Relaxed structures from a DFT study of SiMe2(NMe2)2 adsorbed on hydroxylated hexagonal La2O3(0001), with 10.0 OH per nm²

They can include metastable forms and reference structures, such as a clean host or a free molecule. Learned potentials proposed many of the starting structures, and made any amorphous part.

A slab (C6H30La36N2O60Si), relaxed in r2SCAN+rVV10 with the first 45 atoms held:
135
Lattice="11.7859 0 0 -5.893 10.2069 0 0 0 33" pbc="T T F"
O 1.963 1.134 5
O 5.891 1.134 5
O 9.82 1.134 5
O -0.001 4.536 5
O 3.927 4.536 5
O 7.856 4.536 5
O -1.966 7.938 5
O 1.963 7.938 5
O 5.891 7.938 5
La -0.001 2.267 5.603
La 3.928 2.267 5.603
La 7.856 2.267 5.603
La -1.965 5.67 5.603
La 1.963 5.67 5.603
La 5.892 5.67 5.603
La -3.93 9.072 5.603
La -0.001 9.072 5.603
La 3.928 9.072 5.603
O 3.926 0 7.106
O 7.855 0 7.106
O 11.784 0 7.106
O 1.962 3.402 7.106
O 5.891 3.402 7.106
O 9.82 3.402 7.106
O -0.002 6.805 7.106
O 3.926 6.805 7.106
O 7.855 6.805 7.106
La 1.96 1.131 8.585
La 5.888 1.131 8.585
La 9.817 1.131 8.585
La -0.005 4.533 8.585
La 3.924 4.533 8.585
La 7.853 4.533 8.585
La -1.969 7.936 8.585
La 1.96 7.936 8.585
La 5.888 7.936 8.585
O -0.004 2.265 9.241
O 3.924 2.265 9.241
O 7.853 2.265 9.241
O -1.968 5.668 9.241
O 1.96 5.668 9.241
O 5.889 5.668 9.241
O -3.933 9.07 9.241
O -0.004 9.07 9.241
O 3.924 9.07 9.241
O 5.878 1.05 11.005
O 1.891 1.158 11.04
O 9.889 1.178 11.046
O 5.885 7.939 10.96
O 3.979 4.565 11.111
O 7.775 4.571 11.08
O -1.911 7.878 11.123
O 1.942 7.91 11.14
O -0.002 4.56 11.247
La 3.907 2.21 11.678
La 7.848 2.22 11.688
La -2.067 5.625 11.749
La 2.043 5.641 11.74
La 5.888 5.788 11.74
La -3.958 9.07 11.74
La -0.003 9.08 11.669
La 3.99 9.112 11.746
La 0 2.253 11.793
O 5.835 2.755 13.232
O 2.467 3.175 13.314
O 9.198 3.273 13.318
O -4.043 7.145 13.307
O 4.072 7.275 13.307
O 6.044 9.875 13.254
O 3.623 0.111 13.402
O 8.147 0.256 13.405
H 5.894 3.633 13.689
O 0.048 8.695 14.007
O 1.752 5.802 14.12
O -1.649 5.865 14.113
O 5.862 5.177 14.244
O -0.089 2.358 14.348
La 1.917 1.249 14.667
La 5.911 0.786 14.827
La 9.638 1.433 14.846
La 3.696 4.565 14.834
La 8.085 4.723 14.827
La 5.902 7.821 14.752
La -1.997 8.021 14.904
La 2.112 7.987 14.876
La 0.013 4.632 15.146
O 4.122 2.232 15.727
O 7.451 2.478 15.72
O 4.304 9.431 15.778
O -4.109 9.412 15.913
O 3.913 6.583 16.223
O -1.914 3.7 16.341
O -3.86 6.699 16.308
O 0.096 6.865 16.277
O 1.886 3.576 16.447
O 1.649 9.818 16.447
H 3.714 2.356 16.591
H 3.775 9.348 16.581
O -1.134 9.621 16.586
H 7.592 2.375 16.68
H -4.063 8.868 16.706
H 0.861 9.638 16.983
H -1.85 10.1 17.012
H -0.025 7.354 17.096
H 3.877 6.699 17.176
H 9.737 3.407 17.254
H 7.992 6.543 17.254
H -0.132 2.098 17.443
H 1.874 3.68 17.402
H 6.766 4.357 17.75
H 10.593 0.747 17.874
H 5.577 2.285 17.911
C -0.618 1.58 18.281
H 8.342 4.541 18.536
C 7.359 4.071 18.629
H 2.588 9.98 18.642
H 6.278 0.902 18.741
N 7.491 2.623 18.693
H -0.322 4.23 18.675
C 6.181 1.986 18.775
H 0.179 1.155 18.91
N 10.32 2.497 19.028
C -0.721 3.643 19.514
H 6.853 4.492 19.513
C 8.67 0.14 19.656
Si 8.796 1.995 19.68
H 5.629 2.267 19.687
H 3.696 9.893 20.033
H 0.128 3.34 20.146
H -1.356 4.303 20.104
H 1.956 10.004 20.291
C 8.633 2.671 21.418
H 8.609 3.762 21.451
H 7.699 2.317 21.864
H 9.453 2.339 22.06

A slab (C6H30La36N2O60Si), relaxed in r2SCAN+rVV10 with the first 45 atoms held:
135
Lattice="11.7859 0 0 -5.893 10.2069 0 0 0 33" pbc="T T F"
O 1.963 1.134 5
O 5.891 1.134 5
O 9.82 1.134 5
O -0.001 4.536 5
O 3.927 4.536 5
O 7.856 4.536 5
O -1.966 7.938 5
O 1.963 7.938 5
O 5.891 7.938 5
La -0.001 2.267 5.603
La 3.928 2.267 5.603
La 7.856 2.267 5.603
La -1.965 5.67 5.603
La 1.963 5.67 5.603
La 5.892 5.67 5.603
La -3.93 9.072 5.603
La -0.001 9.072 5.603
La 3.928 9.072 5.603
O 3.926 0 7.106
O 7.855 0 7.106
O 11.784 0 7.106
O 1.962 3.402 7.106
O 5.891 3.402 7.106
O 9.82 3.402 7.106
O -0.002 6.805 7.106
O 3.926 6.805 7.106
O 7.855 6.805 7.106
La 1.96 1.131 8.585
La 5.888 1.131 8.585
La 9.817 1.131 8.585
La -0.005 4.533 8.585
La 3.924 4.533 8.585
La 7.853 4.533 8.585
La -1.969 7.936 8.585
La 1.96 7.936 8.585
La 5.888 7.936 8.585
O -0.004 2.265 9.241
O 3.924 2.265 9.241
O 7.853 2.265 9.241
O -1.968 5.668 9.241
O 1.96 5.668 9.241
O 5.889 5.668 9.241
O -3.933 9.07 9.241
O -0.004 9.07 9.241
O 3.924 9.07 9.241
O 5.885 1.044 11.009
O 1.893 1.162 11.046
O 9.887 1.18 11.043
O 5.889 7.935 10.962
O 3.983 4.569 11.095
O 7.783 4.576 11.085
O -1.93 7.884 11.132
O 1.932 7.894 11.132
O -0.003 4.566 11.248
La 3.918 2.213 11.676
La 7.851 2.221 11.678
La 5.885 5.785 11.741
La -0.002 9.067 11.658
La 3.981 9.106 11.743
La -0.003 2.253 11.788
La -2.062 5.63 11.758
La 2.05 5.635 11.756
La -3.977 9.085 11.754
O 5.869 2.77 13.215
O 5.942 9.876 13.241
O 2.541 3.2 13.325
O 9.189 3.252 13.329
O -4.058 7.181 13.322
O 4.045 7.255 13.305
O 3.635 0.162 13.424
O 8.146 0.208 13.39
H 5.878 3.645 13.681
O 0.018 8.658 13.99
O -1.7 5.839 14.144
O 1.721 5.802 14.145
O -0.06 2.39 14.307
O 5.863 5.179 14.254
La 1.971 1.348 14.731
La 5.877 7.834 14.749
La 5.893 0.764 14.76
La 9.697 1.39 14.787
La 8.066 4.683 14.836
La 3.684 4.593 14.879
La -2.034 8.011 14.908
La 2.086 7.995 14.877
La -0.005 4.645 15.206
O 7.475 2.42 15.725
O 4.189 2.244 15.756
O 4.301 9.442 15.839
O -4.121 9.405 15.863
O 3.88 6.625 16.243
O 1.853 3.551 16.321
O 7.903 6.646 16.32
O 0.063 6.891 16.299
O -1.878 3.574 16.404
O 1.626 9.864 16.441
H 7.607 2.036 16.599
H 3.719 9.439 16.611
O -1.159 9.636 16.562
H 4.142 2.341 16.719
H -4.095 8.948 16.709
H -1.894 10.135 16.93
H 0.861 9.672 17.004
H 5.985 3.698 17.129
H 3.886 6.943 17.149
H -0.059 7.402 17.104
H 2.018 3.299 17.25
H 9.555 3.498 17.293
H 7.957 6.564 17.276
H 4.85 4.936 17.692
H 1.413 0.912 18.001
C 5.51 4.131 18.018
H 6.032 1.487 18.208
H 3.104 0.935 18.528
H -0.029 2.767 18.538
H 6.307 4.582 18.633
H 2.641 5.582 18.578
N 4.78 3.1 18.743
C 2.088 1.218 18.812
N 2.005 2.652 19.027
C 5.65 1.99 19.105
C 0.649 3.069 19.346
H 0.592 4.155 19.429
C 3.014 5.315 19.571
H 1.81 0.637 19.705
H 5.113 1.24 19.686
H 6.513 2.324 19.701
Si 3.381 3.493 19.692
H 3.912 5.905 19.773
H 0.278 2.627 20.283
H 2.261 5.614 20.303
C 3.655 2.978 21.47
H 3.788 1.899 21.573
H 4.535 3.461 21.902
H 2.79 3.255 22.08

A slab (C6H30La36N2O60Si), relaxed in r2SCAN+rVV10 with the first 45 atoms held:
135
Lattice="11.7859 0 0 -5.893 10.2069 0 0 0 33" pbc="T T F"
O 1.963 1.134 5
O 5.891 1.134 5
O 9.82 1.134 5
O -0.001 4.536 5
O 3.927 4.536 5
O 7.856 4.536 5
O -1.966 7.938 5
O 1.963 7.938 5
O 5.891 7.938 5
La -0.001 2.267 5.603
La 3.928 2.267 5.603
La 7.856 2.267 5.603
La -1.965 5.67 5.603
La 1.963 5.67 5.603
La 5.892 5.67 5.603
La -3.93 9.072 5.603
La -0.001 9.072 5.603
La 3.928 9.072 5.603
O 3.926 0 7.106
O 7.855 0 7.106
O 11.784 0 7.106
O 1.962 3.402 7.106
O 5.891 3.402 7.106
O 9.82 3.402 7.106
O -0.002 6.805 7.106
O 3.926 6.805 7.106
O 7.855 6.805 7.106
La 1.96 1.131 8.585
La 5.888 1.131 8.585
La 9.817 1.131 8.585
La -0.005 4.533 8.585
La 3.924 4.533 8.585
La 7.853 4.533 8.585
La -1.969 7.936 8.585
La 1.96 7.936 8.585
La 5.888 7.936 8.585
O -0.004 2.265 9.241
O 3.924 2.265 9.241
O 7.853 2.265 9.241
O -1.968 5.668 9.241
O 1.96 5.668 9.241
O 5.889 5.668 9.241
O -3.933 9.07 9.241
O -0.004 9.07 9.241
O 3.924 9.07 9.241
O 5.884 1.045 11.011
O 1.893 1.159 11.041
O 9.889 1.183 11.045
O 5.886 7.934 10.962
O 3.98 4.569 11.101
O 7.782 4.578 11.083
O -1.923 7.882 11.127
O 1.936 7.9 11.132
O -0.002 4.564 11.251
La 3.913 2.212 11.674
La 7.851 2.224 11.681
La 5.885 5.785 11.739
La -0.001 9.069 11.661
La 3.984 9.112 11.746
La 0.001 2.251 11.793
La -2.061 5.63 11.752
La 2.047 5.639 11.753
La -3.971 9.08 11.751
O 5.857 2.775 13.209
O 5.979 9.873 13.239
O 2.505 3.188 13.313
O 9.185 3.266 13.335
O -4.05 7.168 13.324
O 4.044 7.278 13.316
O 3.632 0.133 13.414
O 8.144 0.238 13.392
H 5.884 3.647 13.679
O 0.036 8.663 13.999
O 1.733 5.799 14.14
O -1.68 5.86 14.132
O 5.857 5.188 14.245
O -0.083 2.379 14.322
La 1.951 1.322 14.716
La 5.897 0.771 14.761
La 9.661 1.412 14.817
La 8.067 4.72 14.823
La 5.881 7.836 14.75
La 3.688 4.568 14.864
La -2.024 8.024 14.905
La 2.099 7.988 14.891
La -0.003 4.642 15.181
O 4.16 2.217 15.703
O 7.422 2.485 15.726
O 4.312 9.447 15.821
O -4.114 9.41 15.882
O 3.89 6.601 16.24
O 1.85 3.541 16.331
O 7.92 6.662 16.327
O 0.088 6.872 16.314
O -1.901 3.602 16.397
O 1.654 9.89 16.428
H 7.593 2.177 16.623
H 3.751 9.429 16.608
O -1.136 9.63 16.577
H 4.087 2.227 16.673
H -4.083 8.943 16.722
H 0.889 9.711 16.995
H -1.847 10.125 16.992
H -0.061 7.42 17.09
H 3.908 6.826 17.173
H 2.035 3.55 17.283
H 9.603 3.559 17.314
H 7.979 6.582 17.283
H 5.607 3.826 17.379
H 4.079 4.553 17.91
H 1.892 0.77 18.124
H 6.206 1.593 18.082
C 4.921 3.937 18.229
H 0.04 4.21 18.533
H 0.287 2.474 18.673
N 4.463 2.624 18.656
C 5.588 1.751 18.971
H 5.463 4.482 19.019
H 1.862 5.751 19.04
C 2.266 0.756 19.152
C 0.486 3.428 19.159
H -2.89 10.158 19.219
H 5.24 0.765 19.284
N 1.917 3.662 19.289
Si 3.034 2.383 19.632
H 1.433 0.491 19.809
H 6.227 2.163 19.767
C 2.182 5.006 19.78
H 3.246 5.153 19.97
H -0.028 3.445 20.132
H 1.645 5.208 20.719
C 3.502 2.358 21.446
H 4.207 1.555 21.671
H 3.97 3.297 21.754
H 2.62 2.208 22.075

A slab (C6H30La36N2O60Si), relaxed in r2SCAN+rVV10 with the first 45 atoms held:
135
Lattice="11.7859 0 0 -5.893 10.2069 0 0 0 33" pbc="T T F"
O 1.963 1.134 5
O 5.891 1.134 5
O 9.82 1.134 5
O -0.001 4.536 5
O 3.927 4.536 5
O 7.856 4.536 5
O -1.966 7.938 5
O 1.963 7.938 5
O 5.891 7.938 5
La -0.001 2.267 5.603
La 3.928 2.267 5.603
La 7.856 2.267 5.603
La -1.965 5.67 5.603
La 1.963 5.67 5.603
La 5.892 5.67 5.603
La -3.93 9.072 5.603
La -0.001 9.072 5.603
La 3.928 9.072 5.603
O 3.926 0 7.106
O 7.855 0 7.106
O 11.784 0 7.106
O 1.962 3.402 7.106
O 5.891 3.402 7.106
O 9.82 3.402 7.106
O -0.002 6.805 7.106
O 3.926 6.805 7.106
O 7.855 6.805 7.106
La 1.96 1.131 8.585
La 5.888 1.131 8.585
La 9.817 1.131 8.585
La -0.005 4.533 8.585
La 3.924 4.533 8.585
La 7.853 4.533 8.585
La -1.969 7.936 8.585
La 1.96 7.936 8.585
La 5.888 7.936 8.585
O -0.004 2.265 9.241
O 3.924 2.265 9.241
O 7.853 2.265 9.241
O -1.968 5.668 9.241
O 1.96 5.668 9.241
O 5.889 5.668 9.241
O -3.933 9.07 9.241
O -0.004 9.07 9.241
O 3.924 9.07 9.241
O 5.882 1.05 11.011
O 1.893 1.151 11.037
O 9.89 1.19 11.046
O 5.883 7.933 10.964
O 3.971 4.569 11.109
O 7.775 4.576 11.076
O -1.913 7.877 11.125
O 1.944 7.905 11.129
O 0.002 4.561 11.264
La 3.905 2.21 11.678
La 7.848 2.226 11.686
La -2.067 5.627 11.749
La 5.885 5.781 11.738
La -3.961 9.068 11.745
La 0.003 9.074 11.659
La 3.986 9.122 11.743
La 0.008 2.247 11.798
La 2.045 5.644 11.757
O 5.835 2.783 13.216
O 6.042 9.867 13.243
O 2.474 3.154 13.32
O -4.053 7.124 13.308
O 4.038 7.33 13.33
O 3.643 0.116 13.409
O 8.146 0.268 13.389
O 9.157 3.283 13.352
H 5.872 3.66 13.679
O 0.07 8.669 13.991
O 1.762 5.783 14.15
O -1.663 5.865 14.115
O 5.83 5.19 14.246
O -0.124 2.35 14.333
La 1.907 1.265 14.696
La 5.883 7.831 14.74
La 5.892 0.783 14.764
La 8.056 4.753 14.817
La 9.606 1.429 14.858
La 3.677 4.517 14.9
La -1.979 8.023 14.898
La 2.118 7.982 14.905
La -0.001 4.626 15.149
O 4.119 2.182 15.737
O 7.381 2.532 15.738
O 4.365 9.469 15.814
O -4.061 9.377 15.898
O 3.911 6.596 16.229
O 1.821 3.55 16.342
O 0.084 6.878 16.277
O -1.915 3.646 16.402
O -3.845 6.694 16.355
O 1.703 9.936 16.398
H 7.543 2.243 16.642
H -4.037 8.726 16.61
H 3.837 9.416 16.62
O -1.098 9.628 16.564
H 3.997 2.153 16.704
H -1.833 10.137 16.917
H 0.959 9.778 16.997
H -0.046 7.366 17.096
H 1.892 3.186 17.236
H 3.915 6.715 17.182
H -0.069 1.961 17.344
H 9.62 3.627 17.328
H -3.765 6.519 17.297
H 0.963 0.574 17.729
H 4.916 4.02 17.825
H 6.057 1.949 18.131
C 0.392 1.396 18.166
H 3.283 4.25 18.468
H 0.124 4.026 18.61
N 4.082 2.312 18.728
C 4.242 3.761 18.653
H -2.977 9.648 18.659
H -0.422 0.962 18.765
H 5.278 0.585 18.915
C 5.376 1.67 18.942
N 1.239 2.277 18.96
C 0.508 3.432 19.449
H 4.682 4.184 19.57
Si 2.718 1.725 19.663
C -3.118 10.069 19.657
H 5.846 1.972 19.892
H 1.15 4.079 20.046
H -0.35 3.138 20.072
H -4.053 9.672 20.061
H -2.303 9.699 20.284
C 2.85 2.374 21.413
H 2.908 3.464 21.457
H 3.757 1.985 21.884
H 2 2.064 22.025

A slab (C6H30La36N2O60Si), relaxed in r2SCAN+rVV10 with the first 45 atoms held:
135
Lattice="11.7859 0 0 -5.893 10.2069 0 0 0 33" pbc="T T F"
O 1.963 1.134 5
O 5.891 1.134 5
O 9.82 1.134 5
O -0.001 4.536 5
O 3.927 4.536 5
O 7.856 4.536 5
O -1.966 7.938 5
O 1.963 7.938 5
O 5.891 7.938 5
La -0.001 2.267 5.603
La 3.928 2.267 5.603
La 7.856 2.267 5.603
La -1.965 5.67 5.603
La 1.963 5.67 5.603
La 5.892 5.67 5.603
La -3.93 9.072 5.603
La -0.001 9.072 5.603
La 3.928 9.072 5.603
O 3.926 0 7.106
O 7.855 0 7.106
O 11.784 0 7.106
O 1.962 3.402 7.106
O 5.891 3.402 7.106
O 9.82 3.402 7.106
O -0.002 6.805 7.106
O 3.926 6.805 7.106
O 7.855 6.805 7.106
La 1.96 1.131 8.585
La 5.888 1.131 8.585
La 9.817 1.131 8.585
La -0.005 4.533 8.585
La 3.924 4.533 8.585
La 7.853 4.533 8.585
La -1.969 7.936 8.585
La 1.96 7.936 8.585
La 5.888 7.936 8.585
O -0.004 2.265 9.241
O 3.924 2.265 9.241
O 7.853 2.265 9.241
O -1.968 5.668 9.241
O 1.96 5.668 9.241
O 5.889 5.668 9.241
O -3.933 9.07 9.241
O -0.004 9.07 9.241
O 3.924 9.07 9.241
O 5.874 1.056 11.005
O 1.887 1.155 11.034
O 9.891 1.179 11.049
O 5.885 7.936 10.96
O 3.973 4.569 11.117
O 7.778 4.568 11.077
O -1.898 7.873 11.118
O 1.945 7.917 11.139
O -0.008 4.555 11.234
La 3.897 2.214 11.673
La 7.846 2.218 11.692
La 2.03 5.644 11.741
La 5.888 5.782 11.734
La -3.946 9.06 11.723
La 0 9.088 11.673
La 3.992 9.111 11.747
La 0.001 2.257 11.796
La -2.066 5.625 11.752
O 5.812 2.772 13.23
O -5.695 9.884 13.236
O 2.406 3.18 13.28
O 9.183 3.269 13.332
O -4.017 7.123 13.293
O 4.077 7.263 13.297
O 3.632 0.104 13.373
O 8.14 0.267 13.405
H 5.899 3.644 13.694
O 0.053 8.719 14.016
O 1.741 5.822 14.121
O -1.617 5.858 14.12
O 5.872 5.188 14.251
O -0.112 2.351 14.414
La 1.879 1.194 14.611
La 5.918 7.793 14.736
La 5.87 0.805 14.833
La 3.685 4.574 14.79
La 8.097 4.74 14.831
La 9.593 1.447 14.878
La -1.978 8.014 14.905
La 2.112 8.009 14.895
La 0.03 4.629 15.188
O 4.015 2.215 15.697
O 7.406 2.51 15.729
O 4.319 9.416 15.698
O -4.108 9.394 15.893
O 3.931 6.595 16.209
O -3.845 6.714 16.312
O 0.11 6.893 16.286
O -1.93 3.743 16.381
O 1.653 9.876 16.444
H 3.515 2.465 16.489
O 1.974 3.744 16.535
H 3.952 9.268 16.576
O -1.146 9.634 16.584
H 7.477 2.404 16.695
H -4.046 8.842 16.679
H 0.88 9.708 17.004
H -1.865 10.136 16.98
H -0.024 7.379 17.105
H 3.888 6.604 17.169
H 9.675 3.487 17.298
H -3.774 6.553 17.256
H -0.796 1.589 17.433
H 1.964 4.041 17.45
H 6.535 4.4 17.509
H 9.406 0.802 17.729
H 5.268 2.408 17.785
C 10.286 1.248 18.205
H 8.056 4.617 18.392
C 7.046 4.202 18.46
C 5.777 2.179 18.726
N 7.109 2.771 18.71
H 10.797 0.452 18.77
H 5.837 1.095 18.804
H -0.112 3.422 18.818
N 9.883 2.364 19.046
H 6.498 4.749 19.244
H 1.956 10.052 19.331
H 5.153 2.56 19.551
C -0.761 3.051 19.621
Si 8.334 2.226 19.821
C 7.964 0.447 20.236
H -1.081 3.906 20.215
H -0.151 2.395 20.261
H 8.786 0.023 20.819
H 7.051 0.345 20.827
H 8.543 4.342 21.136
C 8.355 3.289 21.357
H 7.381 3.231 21.851
H 9.11 2.96 22.076
